Relaxed surfaces of CeCmO4 (P4/mmm)

Miller indices refer to the conventional cell with roughly a = 3.8 Å, c = 5.4 Å. A slab's termination, or an adsorbate's site, needn't be the most stable one. Unless it was free, the lattice is the bulk crystal's, which may come from another functional.

A (101) slab with H added as an adsorbate (Ce6Cm6HO24), relaxed in r2SCAN with the first 20 atoms held:
37
Lattice="6.6295 0 0 0 7.6602 0 0 0 23.4029" pbc="T T F"
O 4.403 0 6.567
O 1.092 1.915 6.577
O 4.403 3.83 6.567
O 1.092 5.745 6.577
Ce 2.201 0 7.332
Ce 2.201 3.83 7.332
Cm 5.511 1.915 7.352
Cm 5.511 5.745 7.352
O 6.613 0 8.111
O 3.313 1.915 8.127
O 6.613 3.83 8.111
O 3.313 5.745 8.127
O 2.206 0 9.645
O 2.206 3.83 9.645
O 5.508 1.915 9.669
O 5.508 5.745 9.669
Ce 6.621 0 10.451
Cm 3.306 1.915 10.451
Ce 6.621 3.83 10.451
Cm 3.306 5.745 10.451
O 4.388 0 11.336
O 0.998 1.984 11.327
O 0.997 5.675 11.327
O 4.688 3.833 11.761
O 5.9 3.828 12.638
O 6.499 0 12.863
O 3.133 1.891 12.99
O 3.13 5.772 12.99
Ce 4.336 0 13.603
Cm 0.863 1.9 13.643
Cm 0.864 5.76 13.643
Ce 4.003 3.828 14.054
O 1.829 3.831 14.505
O 5.268 1.94 14.566
O 5.273 5.72 14.56
O 1.934 0 14.814
H 1.925 7.659 15.776

A (101) slab (Ce6Cm6O24), relaxed in r2SCAN with the first 20 atoms held:
36
Lattice="6.6295 0 0 0 7.6602 0 0 0 23.4029" pbc="T T F"
O 4.403 0 6.567
O 1.092 1.915 6.577
O 4.403 3.83 6.567
O 1.092 5.745 6.577
Ce 2.201 0 7.332
Ce 2.201 3.83 7.332
Cm 5.511 1.915 7.352
Cm 5.511 5.745 7.352
O 6.613 0 8.111
O 3.313 1.915 8.127
O 6.613 3.83 8.111
O 3.313 5.745 8.127
O 2.206 0 9.645
O 2.206 3.83 9.645
O 5.508 1.915 9.669
O 5.508 5.745 9.669
Ce 6.621 0 10.451
Cm 3.306 1.915 10.451
Ce 6.621 3.83 10.451
Cm 3.306 5.745 10.451
O 4.344 0 11.338
O 1.008 1.969 11.34
O 1.009 5.693 11.339
O 4.616 3.829 11.648
O 5.793 3.836 12.552
O 6.457 0.001 12.84
O 3.162 1.978 12.959
O 3.165 5.682 12.956
Ce 4.25 7.658 13.636
Cm 0.928 1.821 13.663
Cm 0.927 5.841 13.662
Ce 4.02 3.832 14.039
O 2.055 0 14.443
O 1.811 3.83 14.444
O 5.347 1.948 14.512
O 5.338 5.715 14.518
